Relaxed structures: KLi2LuSb2

In KLi2LuSb2, a fraction x of the Lu atoms was replaced by Sc. Every composition used one cell of 12 atoms with 2 of these sites, and the atoms and the lattice relaxed.

KLi2LuSb2 (C2/m), relaxed in PBEsol (VASP):
{"group": "C2/m", "cell": {"a": 8.007, "b": 4.628, "c": 8.427, "beta": 90.02}, "sites": [["K", "2a", 0, 0, 0], ["Li", "4i", 0.1666, 0.5, 0.7007], ["Lu", "2c", 0, 0, 0.5], ["Sb", "4i", 0.1668, 0.5, 0.3035]]}

KLi2ScSb2 (C2/m), relaxed in PBEsol (VASP):
{"group": "C2/m", "cell": {"a": 7.948, "b": 4.592, "c": 8.256, "beta": 90.02}, "sites": [["K", "2a", 0, 0, 0], ["Li", "4i", 0.1666, 0.5, 0.6792], ["Sb", "4i", 0.1667, 0.5, 0.3083], ["Sc", "2c", 0, 0, 0.5]]}
